Relaxed structures: Pm-3m Ti3InN(100) on Fm-3m Cu(100)

2 cells of Ti3InN(100) on 5 of Cu(100), with [01-1] along [01-3]; the film is strained by −4.5% and −4.5% in the plane and +5.5% along its normal. The learned potential PET-MAD placed the film on the substrate, for up to three pairs of terminations. DFT then relaxed up to 6 Å on each side of the interface, with the rest of the substrate held and the rest of the film rigid, and the same atoms of each slab alone.

The strained slab of Pm-3m Ti3InN(100) alone (6 In, 6 N and 18 Ti atoms), relaxed in r2SCAN+rVV10:
30
Lattice="2.5239 5.0479 0 -5.0479 2.5239 0 0 0 25.6" pbc="T T F"
N -1.248 1.257 7.171
N -2.51 5.043 7.171
Ti 0.645 1.888 7.401
Ti -1.879 3.15 7.4
Ti 1.907 4.412 7.4
Ti -0.617 5.674 7.401
Ti -1.248 1.257 9.517
In -3.772 2.519 9.522
In 0.014 3.781 9.522
Ti -2.51 5.043 9.517
N -1.248 1.257 11.727
Ti 0.645 1.888 11.725
Ti -1.879 3.151 11.725
Ti 1.907 4.413 11.725
N -2.51 5.043 11.727
Ti -0.617 5.674 11.725
Ti -1.247 1.256 13.922
In -3.771 2.52 13.916
In 0.015 3.782 13.916
Ti -2.509 5.042 13.922
N -1.25 1.256 16.046
N -2.511 5.042 16.046
Ti -1.879 3.15 16.15
Ti 1.907 4.412 16.15
Ti 0.643 1.887 16.152
Ti -0.619 5.673 16.152
Ti -1.25 1.257 18.168
Ti -2.512 5.043 18.168
In -3.774 2.516 18.438
In 0.012 3.778 18.438

The interface (35 Cu, 6 In, 6 N and 18 Ti atoms), relaxed in r2SCAN+rVV10:
65
Lattice="2.5239 5.0479 0 -5.0479 2.5239 0 0 0 38.4" pbc="T T F"
Cu -2.524 2.523 7.274
Cu 0 2.523 7.274
Cu -2.524 5.047 7.274
Cu 0 5.047 7.274
Cu -2.524 7.57 7.274
Cu -1.263 1.261 8.992
Cu -3.787 3.784 8.992
Cu -1.263 3.784 8.992
Cu 1.261 3.784 8.992
Cu -1.263 6.308 8.992
Cu 0.001 0.001 10.77
Cu -2.523 2.525 10.77
Cu 0.001 2.525 10.77
Cu -2.523 5.049 10.77
Cu 0.001 5.049 10.77
Cu -1.262 1.262 12.523
Cu -3.786 3.786 12.523
Cu -1.262 3.786 12.523
Cu 1.262 3.786 12.523
Cu -1.262 6.31 12.523
Cu -5.038 2.525 14.313
Cu -2.533 2.522 14.313
Cu -0.004 2.525 14.298
Cu -2.523 5.047 14.281
Cu 0.004 5.046 14.298
Cu -1.261 1.261 16.06
Cu -3.771 3.81 16.092
Cu -1.286 3.803 16.055
Cu 1.288 3.767 16.054
Cu -1.276 6.284 16.091
Cu -2.567 2.465 17.821
Cu -5.004 2.58 17.821
Cu -0.038 2.563 17.799
Cu 0.041 5.006 17.799
Cu -2.522 5.046 18.014
Ti 0.693 1.64 20.073
In -1.681 3.252 20.062
In 1.686 4.313 20.063
Ti -0.692 5.925 20.073
Ti -1.273 1.28 22.207
N 0.628 1.883 22.241
Ti -3.816 2.51 22.245
Ti -2.519 5.019 22.239
N -0.635 5.679 22.241
Ti 0.019 3.788 22.26
Ti 0.631 1.877 24.43
In -1.89 3.147 24.434
In 1.882 4.412 24.436
Ti -0.639 5.682 24.43
Ti -1.268 1.254 26.645
N 0.626 1.887 26.62
Ti -3.789 2.518 26.645
Ti -0.003 3.78 26.645
Ti -2.53 5.04 26.645
N -0.636 5.673 26.62
In -1.894 3.148 28.83
In 1.892 4.41 28.83
Ti 0.629 1.885 28.855
Ti -0.633 5.671 28.855
Ti -1.266 1.254 30.935
Ti -3.79 2.516 30.934
Ti -0.004 3.778 30.934
Ti -2.528 5.04 30.935
N 0.63 1.885 31.214
N -0.632 5.671 31.214

The strained slab of Pm-3m Ti3InN(100) alone (6 In, 6 N and 18 Ti atoms), relaxed in r2SCAN+rVV10:
30
Lattice="2.5239 5.0479 0 -5.0479 2.5239 0 0 0 25.6" pbc="T T F"
In -1.893 3.147 7.203
In 1.894 4.409 7.203
Ti 0.631 1.885 7.385
Ti -0.63 5.671 7.385
Ti -1.261 1.252 9.462
N 0.631 1.885 9.496
Ti -3.783 2.517 9.463
Ti -0.002 3.778 9.462
Ti -2.525 5.042 9.462
N -0.631 5.671 9.496
Ti 0.632 1.885 11.657
In -1.892 3.147 11.663
In 1.894 4.409 11.663
Ti -0.63 5.671 11.657
N 0.63 1.885 13.844
N -0.632 5.671 13.844
Ti -1.263 1.253 13.87
Ti -3.785 2.517 13.87
Ti 0.001 3.779 13.87
Ti -2.525 5.039 13.87
Ti 0.633 1.883 16.08
In -1.89 3.146 16.055
In 1.896 4.408 16.055
Ti -0.629 5.669 16.08
Ti -1.261 1.253 18.159
Ti -3.785 2.515 18.159
Ti 0.001 3.777 18.159
Ti -2.523 5.039 18.159
N 0.634 1.884 18.439
N -0.628 5.67 18.439
